Relaxed surfaces of IrPd2BiSbTe (Pnma)

Miller indices refer to the conventional cell with roughly a = 5.6 Å, b = 4.1 Å, c = 22.0 Å. A slab's termination, or an adsorbate's site, needn't be the most stable one. Unless it was free, the lattice is the bulk crystal's, which may come from another functional.

A (001) slab (4 Bi, 4 Ir, 8 Pd, 4 Sb and 4 Te atoms), relaxed in PBEsol with the first 14 atoms held:
24
Lattice="4.1103 0 0 0 5.5601 0 0 0 35.1871" pbc="T T F"
Pd 1.028 2.749 11.744
Ir 1.028 5.524 12.075
Te 3.083 4.25 13.278
Bi 1.028 1.439 14.404
Pd 3.083 2.874 15.629
Pd 3.083 0.094 15.805
Bi 1.028 4.219 17.03
Te 3.083 1.47 18.157
Ir 1.028 2.744 19.359
Pd 1.028 5.529 19.691
Sb 3.083 3.953 20.558
Sb 1.028 1.607 21.803
Pd 3.083 0.031 22.67
Ir 3.083 2.817 23.002
Te 1.028 1.425 7.48
Ir 3.083 0.091 8.577
Pd 3.083 2.856 8.727
Sb 1.028 4.353 9.597
Sb 3.083 1.198 10.92
Te 1.028 4.2 24.086
Bi 3.083 1.514 25.466
Pd 1.028 0.003 26.439
Pd 1.028 2.845 26.645
Bi 3.083 4.295 27.818

A (013) slab (12 Bi, 12 Ir, 24 Pd, 12 Sb and 12 Te atoms), relaxed in PBEsol:
72
Lattice="5.5601 0 0 0 25.0922 0 0 0 24.0213" pbc="T T F"
Te 4.538 5.378 7.341
Bi 4.401 9.66 7.305
Te 3.802 17.924 7.341
Bi 3.939 22.206 7.305
Sb 4.258 1.078 7.489
Sb 4.082 13.624 7.489
Pd 2.973 7.34 8.307
Pd 5.367 19.886 8.307
Pd 0.191 7.487 8.396
Pd 2.589 20.033 8.396
Ir 2.943 11.52 8.601
Ir 5.397 24.066 8.601
Pd 2.616 2.797 8.651
Ir 5.333 3.236 8.661
Pd 0.164 15.343 8.651
Ir 3.007 15.783 8.661
Pd 0.16 11.765 8.77
Pd 2.62 24.311 8.77
Te 1.604 9.44 9.418
Te 1.176 21.986 9.418
Bi 1.563 5.224 9.454
Bi 1.218 17.77 9.454
Sb 0.957 1.105 9.666
Sb 1.823 13.651 9.666
Bi 4.234 7.402 10.79
Bi 4.106 19.948 10.79
Sb 4.086 11.511 10.942
Sb 4.254 24.057 10.942
Te 4.193 3.172 10.987
Te 4.147 15.718 10.987
Pd 2.665 0.96 11.777
Pd 0.115 13.506 11.777
Pd 0.092 5.257 11.944
Ir 2.665 9.458 11.885
Pd 2.688 17.803 11.944
Ir 0.115 22.004 11.885
Ir 5.445 1.068 12.136
Pd 2.872 5.27 12.077
Ir 2.895 13.614 12.136
Pd 5.468 17.816 12.077
Pd 5.445 9.566 12.245
Pd 2.895 22.112 12.245
Te 1.413 7.354 13.035
Te 1.367 19.901 13.035
Sb 1.474 11.561 13.079
Sb 1.306 24.107 13.079
Bi 1.454 3.124 13.231
Bi 1.326 15.67 13.231
Sb 3.737 9.421 14.355
Sb 4.603 21.967 14.355
Te 4.384 1.086 14.603
Bi 4.343 5.302 14.567
Te 3.956 13.633 14.603
Bi 3.998 17.848 14.567
Pd 5.4 11.307 15.252
Pd 2.94 23.854 15.252
Ir 2.553 7.29 15.36
Pd 5.396 7.729 15.37
Ir 2.617 11.552 15.42
Ir 0.227 19.836 15.36
Pd 2.945 20.275 15.37
Ir 0.163 24.098 15.42
Pd 2.971 3.04 15.625
Pd 5.369 15.586 15.625
Pd 0.193 3.186 15.714
Pd 2.587 15.732 15.714
Sb 1.478 9.448 16.533
Sb 1.302 21.995 16.533
Bi 1.621 0.866 16.717
Te 1.758 5.148 16.68
Bi 1.159 13.412 16.717
Te 1.022 17.694 16.68

A (010) slab (12 Bi, 12 Ir, 24 Pd, 12 Sb and 12 Te atoms), relaxed in PBEsol with the first 24 atoms held:
72
Lattice="5.5601 0 0 0 21.8533 0 0 0 24.7358" pbc="T T F"
Sb 1.173 0.623 11.34
Te 4.25 3.024 11.34
Pd 2.874 5.375 11.34
Pd 0.094 5.551 11.34
Te 1.47 7.903 11.34
Sb 3.953 10.304 11.34
Pd 0.031 12.416 11.34
Ir 2.817 12.748 11.34
Bi 1.341 15.077 11.34
Bi 4.121 17.703 11.34
Ir 0.037 20.032 11.34
Pd 2.811 20.364 11.34
Pd 2.749 1.49 13.395
Ir 5.524 1.821 13.395
Bi 1.439 4.15 13.395
Bi 4.219 6.776 13.395
Ir 2.744 9.105 13.395
Pd 5.529 9.437 13.395
Sb 1.607 11.549 13.395
Te 4.09 13.951 13.395
Pd 5.467 16.302 13.395
Pd 2.686 16.478 13.395
Te 1.31 18.829 13.395
Sb 4.387 21.231 13.395
Bi 1.231 14.982 7.074
Bi 4.011 17.798 7.074
Sb 1.056 0.444 7.214
Te 4.347 3.215 7.208
Te 1.567 7.712 7.208
Sb 3.836 10.483 7.214
Pd 2.915 5.422 7.395
Pd 0.135 5.504 7.395
Ir 2.76 12.832 7.631
Ir 5.54 19.948 7.631
Pd 5.518 12.537 7.661
Pd 2.738 20.243 7.661
Pd 2.691 16.339 9.134
Pd 5.471 16.441 9.134
Pd 2.679 1.458 9.161
Pd 5.459 9.469 9.161
Ir 5.475 1.841 9.271
Bi 1.507 4.088 9.288
Bi 4.287 6.838 9.288
Ir 2.695 9.086 9.271
Sb 1.584 11.468 9.398
Te 4.144 14.056 9.352
Te 1.364 18.724 9.352
Sb 4.364 21.312 9.398
Sb 1.196 0.541 15.337
Sb 3.976 10.385 15.337
Te 4.196 3.129 15.384
Te 1.416 7.798 15.384
Bi 1.273 15.015 15.448
Bi 4.053 17.765 15.448
Ir 2.865 12.767 15.465
Ir 0.085 20.013 15.465
Pd 0.089 5.412 15.602
Pd 2.869 5.514 15.602
Pd 0.101 12.385 15.575
Pd 2.881 20.395 15.575
Pd 2.822 1.61 17.075
Ir 0.02 1.906 17.105
Ir 2.8 9.021 17.105
Pd 0.042 9.317 17.075
Pd 5.425 16.349 17.341
Pd 2.645 16.431 17.341
Sb 1.724 11.371 17.522
Te 3.993 14.142 17.528
Te 1.213 18.638 17.528
Sb 4.504 21.409 17.522
Bi 1.549 4.055 17.662
Bi 4.329 6.872 17.662

A (011) slab (12 Bi, 12 Ir, 24 Pd, 12 Sb and 12 Te atoms), relaxed in PBEsol with the first 24 atoms held:
72
Lattice="5.5601 0 0 0 22.2365 0 0 0 26.1346" pbc="T T F"
Te 4.25 3.162 11.269
Te 4.09 14.28 11.269
Pd 2.874 5.473 11.704
Pd 0.094 5.646 11.737
Pd 5.467 16.591 11.704
Pd 2.686 16.764 11.737
Te 1.47 7.956 12.171
Te 1.31 19.075 12.171
Sb 3.953 10.316 12.615
Sb 4.387 21.435 12.615
Pd 2.749 1.274 13.006
Pd 0.031 12.392 13.006
Ir 5.524 1.6 13.067
Ir 2.817 12.718 13.067
Bi 1.439 3.889 13.497
Bi 1.341 15.007 13.497
Bi 4.219 6.47 13.983
Bi 4.121 17.588 13.983
Ir 2.744 8.759 14.413
Ir 0.037 19.877 14.413
Pd 5.529 9.085 14.475
Pd 2.811 20.203 14.475
Sb 1.173 0.042 14.865
Sb 1.607 11.16 14.865
Te 4.529 4.092 7.3
Te 3.812 15.211 7.3
Pd 3.016 6.192 7.783
Pd 0.231 6.352 7.839
Pd 5.324 17.31 7.783
Pd 2.549 17.47 7.839
Te 1.706 8.498 8.04
Te 1.074 19.616 8.04
Sb 4.433 0.027 8.617
Sb 3.907 11.146 8.617
Ir 5.468 2.401 9.117
Ir 2.872 13.519 9.117
Pd 2.729 1.994 9.224
Pd 0.051 13.112 9.224
Bi 1.591 4.558 9.41
Bi 1.189 15.677 9.41
Bi 4.33 7.286 9.929
Bi 4.01 18.404 9.929
Ir 2.736 9.483 10.367
Ir 0.044 20.601 10.367
Pd 5.514 9.905 10.456
Pd 2.826 21.023 10.456
Sb 1.112 0.768 10.822
Sb 1.668 11.886 10.822
Te 4.203 2.433 15.353
Te 4.138 13.551 15.353
Pd 0.038 4.827 15.829
Pd 2.742 15.945 15.829
Pd 2.826 4.736 15.902
Pd 5.515 15.854 15.902
Te 1.476 7.106 16.15
Te 1.304 18.225 16.15
Sb 4.016 9.668 16.597
Sb 4.325 20.786 16.597
Pd 2.767 0.669 16.953
Ir 5.555 0.856 17.002
Pd 0.013 11.787 16.953
Ir 2.785 11.974 17.002
Bi 1.324 3.129 17.68
Bi 1.456 14.247 17.68
Ir 2.789 8.038 18.097
Pd 0.03 8.214 18.093
Ir 5.551 19.157 18.097
Pd 2.75 19.332 18.093
Bi 4.253 5.749 18.166
Bi 4.088 16.867 18.166
Sb 1.593 10.32 18.718
Sb 1.187 21.439 18.718
